Relaxed surfaces of CsTb7Cu12Si14Sb2Ni4 (P4/mmm)

Miller indices refer to the conventional cell with roughly a = 4.0 Å, c = 43.0 Å. A slab's termination, or an adsorbate's site, needn't be the most stable one. Unless it was free, the lattice is the bulk crystal's, which may come from another functional.

A (113) slab (4 Cs, 48 Cu, 16 Ni, 8 Sb, 56 Si and 28 Tb atoms), relaxed in r2SCAN with the first 56 atoms held:
160
Lattice="5.6208 0 0 2.8104 43.4198 0 0 0 27.2177" pbc="T T F"
Si 5.621 17.203 11.595
Ni 5.621 32.27 11.713
Si 2.81 5.037 12.052
Si 2.81 19.739 12.097
Ni 2.81 34.517 12.158
Tb 5.621 6.045 12.252
Cu 1.405 13.356 12.266
Cu 4.216 13.356 12.266
Tb 5.621 20.891 12.325
Cu 4.216 28.427 12.385
Cu 7.026 28.427 12.385
Tb 5.621 35.737 12.399
Ni 2.81 7.266 12.493
Si 2.81 22.044 12.553
Si 2.81 36.746 12.599
Ni 5.621 9.513 12.938
Si 5.621 24.58 13.055
Cu 1.405 3.456 13.171
Cu 4.216 3.456 13.171
Tb 2.81 10.689 13.171
Cu 1.405 18.198 13.225
Cu 4.216 18.198 13.225
Sb 5.621 39.706 13.185
Tb 2.81 25.729 13.283
Si 4.216 33.125 13.315
Si 7.026 33.125 13.315
Si 5.621 11.747 13.38
Si 5.621 26.896 13.514
Cs 2.81 42.328 13.704
Si 2.81 14.341 13.894
Si 2.81 29.49 14.027
Si 1.405 8.112 14.093
Si 4.216 8.112 14.093
Tb 5.621 15.508 14.125
Sb 2.81 1.531 14.223
Cu 4.216 23.039 14.183
Cu 7.026 23.039 14.183
Tb 5.621 30.548 14.237
Cu 4.216 37.781 14.236
Cu 7.026 37.781 14.236
Si 2.81 16.657 14.352
Ni 2.81 31.724 14.47
Si 5.621 4.491 14.809
Si 5.621 19.193 14.854
Ni 5.621 33.971 14.914
Tb 2.81 5.5 15.008
Cu 1.405 12.81 15.023
Cu 4.216 12.81 15.023
Tb 2.81 20.346 15.082
Cu 4.216 27.881 15.141
Cu 7.026 27.881 15.141
Tb 2.81 35.191 15.156
Ni 5.621 6.72 15.25
Si 5.621 21.498 15.31
Si 5.621 36.2 15.356
Ni 2.81 8.967 15.695
Cs 5.621 1.63 7.526
Sb 2.81 4.006 8.105
Si 2.81 15.544 8.254
Si 2.81 30.726 8.546
Tb 5.621 16.67 8.722
Si 1.215 9.175 8.803
Si 4.406 9.175 8.803
Tb 5.621 31.709 8.797
Si 2.81 17.742 8.931
Cu 4.126 23.974 8.889
Cu 7.115 23.974 8.889
Ni 2.81 32.893 8.967
Cu 4.358 38.834 8.999
Cu 6.883 38.834 8.999
Si 5.621 5.29 9.278
Si 5.621 20.159 9.261
Ni 5.621 34.886 9.439
Tb 2.81 6.681 9.484
Cu 1.547 14.078 9.593
Cu 4.074 14.078 9.593
Tb 2.81 21.284 9.589
Si 5.621 22.443 9.636
Ni 5.621 7.452 9.719
Cu 4.147 29.15 9.678
Cu 7.094 29.15 9.678
Tb 2.81 36.204 9.682
Si 5.621 37.093 9.766
Ni 2.81 10.084 10.138
Si 2.81 25.214 10.251
Sb 2.81 40.321 10.25
Cu 1.51 3.91 10.408
Cu 4.111 3.91 10.408
Tb 5.621 11.35 10.465
Cu 1.399 18.747 10.478
Cu 4.222 18.747 10.478
Si 2.81 12.318 10.555
Tb 5.621 26.356 10.592
Si 4.17 33.643 10.557
Si 7.072 33.643 10.557
Si 2.81 27.503 10.653
Cs 5.621 42.947 10.699
Si 5.621 14.885 11.104
Si 1.365 8.632 11.29
Si 4.256 8.632 11.29
Si 5.621 30.036 11.268
Sb 5.621 2.099 11.444
Tb 2.81 16.107 11.448
Cu 4.233 23.57 11.423
Cu 7.008 23.57 11.423
Cu 4.23 38.295 11.47
Cu 7.011 38.295 11.47
Tb 2.81 31.109 11.585
Tb 5.621 10.122 15.822
Si 2.81 24.039 15.795
Cu 1.416 2.938 15.916
Cu 4.205 2.938 15.916
Sb 2.81 39.163 15.914
Cu 1.423 17.668 15.985
Cu 4.198 17.668 15.985
Tb 5.621 25.132 15.959
Si 2.81 11.2 16.141
Si 4.177 32.607 16.123
Si 7.064 32.607 16.123
Si 2.81 26.353 16.302
Si 5.621 13.734 16.754
Tb 2.81 14.882 16.817
Si 1.367 7.587 16.853
Si 4.254 7.587 16.853
Cu 4.204 22.493 16.921
Cu 7.037 22.493 16.921
Si 5.621 28.918 16.853
Tb 2.81 29.888 16.944
Cu 4.301 37.344 16.966
Cu 6.94 37.344 16.966
Sb 5.621 0.913 17.086
Si 5.621 16.023 17.156
Ni 5.621 31.152 17.274
Si 2.81 4.121 17.623
Tb 5.621 5.022 17.724
Cu 1.336 12.085 17.729
Cu 4.285 12.085 17.729
Ni 2.81 33.806 17.681
Cs 5.621 41.326 17.72
Si 2.81 18.796 17.772
Tb 5.621 19.958 17.821
Cu 4.358 27.157 17.814
Cu 6.884 27.157 17.814
Tb 5.621 34.572 17.948
Ni 2.81 6.328 17.967
Si 2.81 21.081 18.143
Si 2.81 35.972 18.132
Cu 1.532 2.386 18.388
Cu 4.088 2.386 18.388
Ni 5.621 8.342 18.435
Cu 1.312 17.268 18.519
Cu 4.308 17.268 18.519
Si 5.621 23.49 18.47
Tb 2.81 9.526 18.612
Si 4.023 32.077 18.601
Si 7.218 32.077 18.601
Tb 2.81 24.561 18.68
Si 5.621 10.508 18.859
Si 5.621 25.688 19.148
Sb 5.621 37.339 19.223

A (115) slab (4 Cs, 48 Cu, 16 Ni, 8 Sb, 56 Si and 28 Tb atoms), relaxed in r2SCAN with the first 75 atoms held:
160
Lattice="5.6208 0 0 2.8104 44.8515 0 0 0 30.0909" pbc="T T F"
Si 5.621 13.132 12.533
Tb 5.621 22.267 12.587
Ni 5.621 31.126 12.551
Cu 1.405 9.231 12.726
Cu 4.216 9.231 12.726
Ni 5.621 5.335 12.92
Tb 2.81 32.307 12.94
Si 2.81 23.396 12.96
Cu 1.405 19.486 13.149
Cu 4.216 19.486 13.149
Sb 5.621 42.107 13.214
Tb 2.81 6.474 13.296
Si 2.81 15.587 13.343
Si 5.621 33.283 13.262
Si 4.216 29.603 13.528
Si 7.026 29.603 13.528
Si 5.621 7.498 13.634
Tb 5.621 16.703 13.711
Si 5.621 25.907 13.788
Si 1.405 3.802 13.894
Si 4.216 3.802 13.894
Si 2.81 17.818 14.079
Tb 2.81 26.931 14.126
Si 5.621 0.122 14.16
Sb 2.81 36.149 14.208
Cu 1.405 13.919 14.272
Cu 4.216 13.919 14.272
Tb 2.81 1.098 14.482
Si 2.81 10.009 14.462
Ni 5.621 28.07 14.502
Cu 4.216 24.174 14.696
Cu 7.026 24.174 14.696
Tb 5.621 11.138 14.835
Ni 5.621 2.279 14.871
Si 5.621 20.273 14.889
Cu 4.216 34.11 15.015
Cu 7.026 34.11 15.015
Cs 5.621 38.688 15.045
Cu 4.216 43.266 15.076
Cu 7.026 43.266 15.076
Si 2.81 12.251 15.202
Ni 2.81 30.245 15.22
Tb 2.81 21.386 15.256
Cu 1.405 8.351 15.395
Cu 4.216 8.351 15.395
Ni 2.81 4.455 15.589
Si 5.621 22.515 15.629
Tb 5.621 31.427 15.609
Cu 1.405 18.605 15.818
Cu 4.216 18.605 15.818
Si 2.81 32.403 15.931
Sb 2.81 41.227 15.883
Tb 5.621 5.593 15.965
Si 5.621 14.707 16.012
Si 4.216 28.722 16.197
Si 7.026 28.722 16.197
Si 2.81 6.618 16.303
Tb 2.81 15.822 16.38
Si 2.81 25.026 16.457
Si 1.405 2.922 16.563
Si 4.216 2.922 16.563
Si 5.621 16.937 16.748
Tb 5.621 26.051 16.795
Si 5.621 44.093 16.828
Cu 1.405 13.039 16.941
Cu 4.216 13.039 16.941
Sb 5.621 35.269 16.877
Si 5.621 9.129 17.131
Tb 5.621 0.217 17.151
Ni 2.81 27.189 17.171
Cu 4.216 23.293 17.365
Cu 7.026 23.293 17.365
Ni 2.81 1.399 17.54
Tb 2.81 10.258 17.504
Si 2.81 19.393 17.558
Si 4.219 31.22 8.444
Si 5.624 27.646 8.504
Tb 2.804 28.646 8.839
Ni 5.704 29.768 9.16
Sb 3.749 38.018 9.215
Cs 6.471 42.156 9.255
Si 5.626 21.979 9.428
Cu 4.311 25.999 9.49
Cu 6.955 25.987 9.497
Ni 2.769 31.984 9.902
Cu 4.291 35.692 9.854
Sb 3.766 44.708 9.93
Tb 2.809 23.122 9.965
Si 5.62 24.186 10.196
Cu 7.588 36.347 10.185
Tb 5.655 33.091 10.285
Si 2.809 34.111 10.516
Si 5.622 16.436 10.571
Cu 1.317 20.441 10.593
Cu 4.306 20.443 10.59
Si 4.231 30.452 10.844
Si 7.025 30.459 10.845
Tb 2.811 17.561 11.109
Si 2.819 26.752 11.13
Si 5.621 18.64 11.321
Si 2.785 0.95 11.405
Sb 5.566 37.253 11.432
Si 4.142 4.538 11.493
Tb 5.625 27.836 11.537
Cu 1.329 14.886 11.71
Cu 4.291 14.888 11.71
Si 5.619 10.884 11.777
Ni 2.821 28.93 11.828
Tb 5.606 2.017 11.852
Cu 4.248 25.033 12.008
Cu 6.992 25.03 12.015
Ni 2.72 3.035 12.222
Tb 2.811 12.008 12.226
Si 2.811 21.146 12.206
Cu 4.249 35.023 12.322
Cu 7.029 34.98 12.284
Cs 2.788 39.766 12.344
Cu 6.978 44.213 12.447
Cu 4.161 44.083 12.453
Cu 6.919 33.144 17.596
Cu 4.296 33.162 17.593
Cu 4.207 42.41 17.729
Cu 7.001 42.388 17.713
Si 5.622 11.378 17.885
Tb 5.622 20.517 17.866
Ni 5.539 29.426 17.88
Cu 1.439 7.491 18.081
Cu 4.182 7.491 18.077
Tb 2.825 30.51 18.227
Ni 5.635 3.584 18.264
Si 2.809 21.641 18.315
Cu 1.481 17.636 18.381
Cu 4.14 17.638 18.381
Tb 2.814 4.693 18.555
Si 6.993 27.971 18.624
Si 5.616 31.514 18.633
Cs 2.798 37.425 18.556
Sb 5.589 40.234 18.593
Si 2.81 13.883 18.772
Si 5.631 5.768 18.956
Tb 5.621 14.961 18.982
Si 4.192 2.068 19.247
Si 1.437 2.063 19.252
Cu 1.493 12.082 19.504
Cu 4.128 12.083 19.5
Si 2.811 16.088 19.518
Si 2.805 43.3 19.541
Tb 5.623 44.238 19.807
Si 2.809 8.333 19.903
Tb 5.62 9.399 20.123
Cu 4.054 41.48 20.1
Cu 7.138 41.494 20.082
Ni 5.555 0.568 20.201
Cu 1.496 6.521 20.602
Cu 4.15 6.535 20.597
Si 2.814 10.543 20.659
Ni 2.89 2.748 20.947
Tb 5.616 3.87 21.236
Si 2.817 4.874 21.586
Si 1.411 1.286 21.658

A (102) slab (3 Cs, 36 Cu, 12 Ni, 6 Sb, 42 Si and 21 Tb atoms), relaxed in r2SCAN with the first 58 atoms held:
120
Lattice="3.9745 0 0 0 43.3288 0 0 0 30.4094" pbc="T T F"
Si 0 26.952 12.421
Cu 0 37.952 12.452
Cu 1.987 28.213 12.656
Ni 0 7.099 12.759
Cu 0 18.145 12.799
Sb 1.987 39.607 12.761
Si 1.987 8.22 12.968
Si 1.987 19.416 13.036
Tb 0 30.612 13.104
Tb 0 10.529 13.399
Si 1.987 21.725 13.467
Si 1.987 32.922 13.535
Sb 1.987 1.534 13.742
Cu 0 22.996 13.704
Ni 0 34.043 13.744
Cu 1.987 12.928 13.846
Cu 0 3.189 14.051
Si 0 14.189 14.082
Tb 1.987 25.419 14.156
Si 0 36.276 14.161
Cu 1.987 37.587 14.405
Tb 1.987 5.511 14.484
Si 0 16.51 14.515
Cu 0 27.849 14.609
Cu 1.987 17.781 14.752
Si 0 7.855 14.921
Si 1.987 29.187 14.859
Ni 1.987 8.986 15.132
Tb 0 20.206 15.205
Cs 0 41.87 15.205
Ni 1.987 31.426 15.277
Si 0 32.557 15.488
Si 1.987 11.225 15.55
Cu 1.987 22.631 15.657
Cu 0 12.563 15.8
Si 0 23.902 15.894
Tb 1.987 34.901 15.926
Cu 1.987 2.825 16.004
Si 0 4.136 16.249
Tb 1.987 14.993 16.253
Si 0 26.223 16.328
Cu 0 37.223 16.359
Cu 1.987 27.484 16.563
Ni 0 6.37 16.666
Cu 0 17.416 16.706
Sb 1.987 38.878 16.668
Si 1.987 7.491 16.875
Si 1.987 18.687 16.943
Tb 0 29.883 17.011
Tb 0 9.8 17.306
Si 1.987 20.996 17.374
Si 1.987 32.192 17.442
Sb 1.987 0.805 17.649
Cu 0 22.267 17.611
Ni 0 33.313 17.651
Cu 1.987 12.199 17.753
Cu 0 2.46 17.958
Si 0 13.46 17.989
Cu 1.987 4.486 8.485
Si 0 5.745 8.502
Ni 0 7.981 8.867
Si 1.987 9.087 8.977
Tb 0 11.275 9.573
Si 1.987 22.696 9.575
Sb 1.987 2.293 9.856
Cu 0 23.729 9.865
Cu 0 3.974 10.1
Si 0 14.931 10.064
Cu 1.987 13.738 10.155
Tb 1.987 26.108 10.354
Si 0 17.252 10.507
Tb 1.987 6.361 10.583
Cu 0 28.633 10.838
Si 1.987 29.888 10.902
Si 0 8.626 11.014
Cu 1.987 18.363 10.972
Cs 0 42.639 11.067
Ni 1.987 9.727 11.234
Tb 0 20.968 11.248
Ni 1.987 32.166 11.391
Si 0 33.306 11.503
Si 1.987 11.947 11.644
Cu 0 13.31 11.892
Cu 1.987 23.385 11.861
Si 0 24.629 11.988
Cu 1.987 3.577 12.1
Tb 1.987 35.532 12.104
Si 0 4.883 12.326
Tb 1.987 15.718 12.365
Tb 1.987 24.694 18.044
Si 0 35.529 18.084
Tb 1.987 4.88 18.306
Cu 1.987 36.835 18.309
Si 0 15.783 18.422
Cu 1.987 17.027 18.548
Cu 0 27.102 18.518
Si 1.987 28.465 18.766
Si 0 7.106 18.906
Ni 1.987 8.246 19.018
Tb 0 19.444 19.162
Ni 1.987 30.685 19.176
Cs 0 41.102 19.343
Cu 1.987 22.049 19.437
Si 0 31.786 19.395
Si 1.987 10.524 19.507
Cu 0 11.779 19.572
Tb 1.987 34.051 19.826
Si 0 23.16 19.903
Tb 1.987 14.305 20.055
Si 0 25.481 20.345
Cu 1.987 26.674 20.255
Cu 0 36.438 20.31
Cu 0 16.683 20.545
Sb 1.987 38.119 20.553
Si 1.987 17.716 20.834
Tb 0 29.138 20.836
Si 1.987 31.325 21.433
Ni 0 32.431 21.542
Si 0 34.667 21.908
Cu 1.987 35.926 21.924

A (115) slab (4 Cs, 48 Cu, 16 Ni, 8 Sb, 56 Si and 28 Tb atoms), relaxed in r2SCAN with the first 67 atoms held:
160
Lattice="5.6208 0 0 2.8104 44.8515 0 0 0 27.8003" pbc="T T F"
Tb 5.621 1.978 11.813
Si 5.621 10.89 11.793
Ni 2.81 28.95 11.833
Cu 4.216 25.054 12.027
Cu 7.026 25.054 12.027
Ni 2.81 3.16 12.202
Tb 2.81 12.019 12.166
Si 2.81 21.154 12.22
Cu 4.216 34.99 12.346
Cu 7.026 34.99 12.346
Cs 2.81 39.568 12.377
Cu 4.216 44.147 12.407
Cu 7.026 44.147 12.407
Si 5.621 13.132 12.533
Tb 5.621 22.267 12.587
Ni 5.621 31.126 12.551
Cu 1.405 9.231 12.726
Cu 4.216 9.231 12.726
Ni 5.621 5.335 12.92
Tb 2.81 32.307 12.94
Si 2.81 23.396 12.96
Cu 1.405 19.486 13.149
Cu 4.216 19.486 13.149
Sb 5.621 42.107 13.214
Tb 2.81 6.474 13.296
Si 2.81 15.587 13.343
Si 5.621 33.283 13.262
Si 4.216 29.603 13.528
Si 7.026 29.603 13.528
Si 5.621 7.498 13.634
Tb 5.621 16.703 13.711
Si 5.621 25.907 13.788
Si 1.405 3.802 13.894
Si 4.216 3.802 13.894
Si 2.81 17.818 14.079
Tb 2.81 26.931 14.126
Si 5.621 0.122 14.16
Sb 2.81 36.149 14.208
Cu 1.405 13.919 14.272
Cu 4.216 13.919 14.272
Tb 2.81 1.098 14.482
Si 2.81 10.009 14.462
Ni 5.621 28.07 14.502
Cu 4.216 24.174 14.696
Cu 7.026 24.174 14.696
Tb 5.621 11.138 14.835
Ni 5.621 2.279 14.871
Si 5.621 20.273 14.889
Cu 4.216 34.11 15.015
Cu 7.026 34.11 15.015
Cs 5.621 38.688 15.045
Cu 4.216 43.266 15.076
Cu 7.026 43.266 15.076
Si 2.81 12.251 15.202
Ni 2.81 30.245 15.22
Tb 2.81 21.386 15.256
Cu 1.405 8.351 15.395
Cu 4.216 8.351 15.395
Ni 2.81 4.455 15.589
Si 5.621 22.515 15.629
Tb 5.621 31.427 15.609
Cu 1.405 18.605 15.818
Cu 4.216 18.605 15.818
Si 2.81 32.403 15.931
Sb 2.81 41.227 15.883
Tb 5.621 5.593 15.965
Si 5.621 14.707 16.012
Si 4.37 31.315 8.36
Si 6.872 31.316 8.36
Si 5.621 27.492 8.517
Si 5.621 2.107 8.788
Tb 2.811 28.657 8.803
Si 2.81 11.813 9.04
Sb 2.81 37.959 8.953
Cs 5.62 40.809 8.968
Tb 2.81 2.996 9.213
Ni 5.621 29.604 9.172
Si 5.621 21.975 9.453
Cu 4.232 25.924 9.501
Cu 7.01 25.924 9.501
Ni 5.621 4.176 9.584
Tb 5.621 12.908 9.598
Cu 1.293 0.38 9.764
Cu 4.328 0.38 9.764
Si 2.81 13.945 9.912
Ni 2.811 32.024 9.855
Cu 4.022 35.979 9.882
Cu 7.219 35.979 9.883
Tb 2.81 23.098 9.966
Cu 1.503 10.195 10.156
Cu 4.118 10.195 10.156
Si 5.621 24.189 10.222
Ni 2.81 6.159 10.296
Tb 5.621 33.225 10.322
Sb 2.81 43.095 10.446
Si 5.621 16.444 10.632
Cu 1.327 20.433 10.595
Cu 4.294 20.432 10.595
Si 2.811 34.12 10.603
Tb 5.621 7.328 10.687
Si 4.238 30.469 10.814
Si 7.004 30.469 10.814
Si 2.81 8.348 10.86
Tb 2.81 17.543 11.092
Si 2.811 26.788 11.136
Si 1.405 4.691 11.228
Si 4.216 4.691 11.228
Si 5.621 18.643 11.333
Sb 5.621 37.095 11.417
Si 2.81 1.005 11.461
Tb 5.621 27.825 11.538
Cu 1.407 14.815 11.568
Cu 4.214 14.815 11.568
Si 4.223 28.719 16.197
Si 7.018 28.719 16.197
Si 2.81 6.611 16.294
Tb 2.81 15.772 16.323
Si 2.81 25.074 16.53
Si 1.391 2.921 16.609
Si 4.23 2.921 16.609
Si 5.621 16.948 16.739
Tb 5.621 26.07 16.735
Si 5.621 44.11 16.817
Cu 1.415 13.058 16.944
Cu 4.206 13.058 16.944
Sb 5.621 35.178 16.974
Tb 5.621 0.161 17.097
Ni 2.811 27.25 17.114
Si 5.621 9.085 17.204
Cu 1.511 23.228 17.243
Cu 4.11 23.227 17.243
Tb 2.81 10.22 17.435
Cu 4.408 42.223 17.51
Cu 6.834 42.224 17.511
Ni 2.81 1.356 17.576
Si 2.81 19.467 17.637
Cu 4.324 33.04 17.636
Cu 6.917 33.04 17.636
Ni 5.621 29.245 17.847
Tb 5.621 20.521 17.857
Cu 1.435 7.435 17.993
Cu 4.186 7.435 17.993
Si 5.621 11.305 17.963
Tb 2.81 30.426 18.199
Ni 5.621 3.776 18.256
Cu 1.492 17.666 18.34
Cu 4.129 17.667 18.34
Si 2.81 21.663 18.4
Cs 2.811 37.518 18.469
Tb 2.81 4.712 18.635
Si 5.621 31.321 18.625
Sb 5.622 40.316 18.565
Si 2.81 13.993 18.813
Si 5.621 5.88 18.959
Tb 5.621 15.062 18.981
Si 1.243 2.059 19.06
Si 4.377 2.059 19.06
Cu 1.516 12.219 19.381
Cu 4.104 12.219 19.381
Si 2.81 16.192 19.558
